Computed properties of La3Mn2N3P2 (I4/mmm)

This crystal was derived from La3Ni2N3P2 (I4/mmm; itself a constructed crystal) by replacing Ni by Mn.

We optimised the atoms and lattice with plane-wave r2SCAN in our DFT code, keeping the symmetry. For comparison we relaxed it with the hybrid HSE06 (our DFT code) and PBEsol (our DFT code).

Computing times, on virtual CPUs of a shared AMD EPYC server
Method | k-points | One run
r2SCAN (our DFT code) | 8×8×8 | 85 s on 1 CPU
PBEsol (our DFT code) | 8×8×8 | 61 s on 1 CPU
MS-PBEl (VASP) | 8×8×8 | not given
r2SCAN (our DFT code, second run) | 8×8×8 | 84 s on 1 CPU
HSE06 (our DFT code) | 8×8×8 | 60 s on 16 CPUs
HISS (our DFT code) | 8×8×8 | 55 s on 16 CPUs
PBEsol+DMFT (w2dynamics) | 10×10×10 | not given
One run is the wall time to compute the 10-atom cell from scratch, at fixed geometry with those k-points, plus any analysis of its bands, orbitals and charges, which differs between methods. DMFT's k-points and times are for primitive cells, which can have fewer atoms, and one run covers its bands and all the iterations of its loop.

r2SCAN tends to overstate a metal's moments. The formation energy's elemental references include antiferromagnetic fcc Mn and orthorhombic P. HSE06 tends to make a metal's bands too wide and its moments too large, so a GGA is often nearer to measurement. Bulk La3Mn2N3P2 was computed with parallel spins. At its relaxed geometry under PBEsol, one antiparallel start ends within 15 meV per magnetic atom, so the true order is left open. That test may not hold for r2SCAN, which finds much larger moments.

The crystal is tetragonal (I4/mmm). Its primitive cell in extended XYZ format, in Å:
10
Lattice="-3.7818 0 0 0 3.7818 0 1.8909 -1.8909 -10.9928" pbc="T T T"
N -1.891 1.891 0
N -1.891 1.891 -8.517
N 0 0 -2.476
P -1.891 1.891 -6.797
P 0 0 -4.196
Mn -1.891 0 -5.496
Mn 0 1.891 -5.496
La 0 0 0
La -1.891 1.891 -2.659
La 0 0 -8.334

Formation energy (eV/atom): r2SCAN gives −1.316, HSE06 gives −1.061, PBEsol gives −1.280
Spin moment per atom (μB): r2SCAN gives 0.37, HSE06 gives 0.39, PBEsol gives 0.28
Volume per atom (Å³): r2SCAN gives 15.72, HSE06 gives 15.59, PBEsol gives 15.24
Bulk modulus (GPa): PBEsol gives 162

It has no band gap in r2SCAN, and the states at the Fermi level are mainly Mn d and La d. It has none in HSE06 or HISS either. Dynamical mean-field theory (PBEsol+DMFT in w2dynamics; U = 6.8 eV and J = 0.76 eV on Mn d; a static U of 6 eV on N p and 2 eV on P p; no 4f states) describes the paramagnet at 600 K. Such results depend on U and J, and some true Mott insulators stay metals. The paramagnet is a bad metal, in which d electrons of Mn scatter too strongly to form quasiparticles, so it has no mass enhancement. It has unscreened d moments of up to 1.5 μB.

At 0 K, PBEsol finds no imaginary vibration at the zone centre.